Relaxed crystal structures

NaCaRh4As4 (P4/mmm), relaxed in r2SCAN:
{"group": "P4/mmm", "cell": {"a": 3.998, "c": 11.769}, "sites": [["Na", "1a", 0, 0, 0], ["Ca", "1d", 0.5, 0.5, 0.5], ["Rh", "4i", 0, 0.5, 0.2522], ["As", "2g", 0, 0, 0.3712], ["As", "2h", 0.5, 0.5, 0.1342]]}

Sc2AsS (P4/mmm), relaxed in r2SCAN:
{"group": "P4/mmm", "cell": {"a": 3.783, "c": 5.347}, "sites": [["Sc", "1a", 0, 0, 0], ["Sc", "1d", 0.5, 0.5, 0.5], ["As", "1c", 0.5, 0.5, 0], ["S", "1b", 0, 0, 0.5]]}

Sc3TiAs2S2 (P4/mmm), relaxed in r2SCAN:
{"group": "P4/mmm", "cell": {"a": 3.74, "c": 10.642}, "sites": [["Ti", "1a", 0, 0, 0], ["As", "1c", 0.5, 0.5, 0], ["Sc", "2h", 0.5, 0.5, 0.2455], ["S", "2g", 0, 0, 0.2472], ["Sc", "1b", 0, 0, 0.5], ["As", "1d", 0.5, 0.5, 0.5]]}

CaFe2AsP (P4/mmm), relaxed in r2SCAN:
{"group": "P4/mmm", "cell": {"a": 3.843, "c": 11.77}, "sites": [["Ca", "1a", 0, 0, 0], ["Ca", "1d", 0.5, 0.5, 0.5], ["Fe", "4i", 0, 0.5, 0.2391], ["As", "2g", 0, 0, 0.3619], ["P", "2h", 0.5, 0.5, 0.134]]}

CaFe2AsP (P4/mmm), relaxed in PBEsol:
{"group": "P4/mmm", "cell": {"a": 3.845, "c": 10.02}, "sites": [["Ca", "1a", 0, 0, 0], ["Ca", "1d", 0.5, 0.5, 0.5], ["Fe", "4i", 0, 0.5, 0.2362], ["As", "2g", 0, 0, 0.3577], ["P", "2h", 0.5, 0.5, 0.1329]]}

CaCo2SiAs (P4/mmm), relaxed in r2SCAN:
{"group": "P4/mmm", "cell": {"a": 3.827, "c": 10.634}, "sites": [["Ca", "1a", 0, 0, 0], ["Ca", "1d", 0.5, 0.5, 0.5], ["Co", "4i", 0, 0.5, 0.2347], ["As", "2g", 0, 0, 0.3545], ["Si", "2h", 0.5, 0.5, 0.1232]]}

ScZrAsP (P4/mmm), relaxed in r2SCAN:
{"group": "P4/mmm", "cell": {"a": 3.794, "c": 5.396}, "sites": [["Sc", "1a", 0, 0, 0], ["Zr", "1d", 0.5, 0.5, 0.5], ["As", "1c", 0.5, 0.5, 0], ["P", "1b", 0, 0, 0.5]]}

ScZr3As4 (P4/mmm), relaxed in r2SCAN:
{"group": "P4/mmm", "cell": {"a": 3.859, "c": 10.922}, "sites": [["Sc", "1a", 0, 0, 0], ["As", "1c", 0.5, 0.5, 0], ["Zr", "2h", 0.5, 0.5, 0.2516], ["As", "2g", 0, 0, 0.2485], ["Zr", "1b", 0, 0, 0.5], ["As", "1d", 0.5, 0.5, 0.5]]}

Sc3ZrAs3S (P4/mmm), relaxed in r2SCAN:
{"group": "P4/mmm", "cell": {"a": 3.829, "c": 10.803}, "sites": [["Zr", "1a", 0, 0, 0], ["As", "1c", 0.5, 0.5, 0], ["Sc", "2h", 0.5, 0.5, 0.2504], ["As", "2g", 0, 0, 0.2538], ["Sc", "1b", 0, 0, 0.5], ["S", "1d", 0.5, 0.5, 0.5]]}

LiCo2AsP (P4/mmm), relaxed in r2SCAN:
{"group": "P4/mmm", "cell": {"a": 3.705, "c": 9.746}, "sites": [["Li", "1a", 0, 0, 0], ["Li", "1d", 0.5, 0.5, 0.5], ["Co", "4i", 0, 0.5, 0.2311], ["As", "2g", 0, 0, 0.369], ["P", "2h", 0.5, 0.5, 0.1149]]}

Sc3TiAs4 (P4/mmm), relaxed in r2SCAN:
{"group": "P4/mmm", "cell": {"a": 3.817, "c": 10.772}, "sites": [["Ti", "1a", 0, 0, 0], ["As", "1c", 0.5, 0.5, 0], ["Sc", "2h", 0.5, 0.5, 0.248], ["As", "2g", 0, 0, 0.2429], ["Sc", "1b", 0, 0, 0.5], ["As", "1d", 0.5, 0.5, 0.5]]}

Sc2Zr2As3S (P4/mmm), relaxed in r2SCAN:
{"group": "P4/mmm", "cell": {"a": 3.829, "c": 10.788}, "sites": [["Sc", "1a", 0, 0, 0], ["As", "1c", 0.5, 0.5, 0], ["Zr", "2h", 0.5, 0.5, 0.2509], ["As", "2g", 0, 0, 0.2516], ["Sc", "1b", 0, 0, 0.5], ["S", "1d", 0.5, 0.5, 0.5]]}
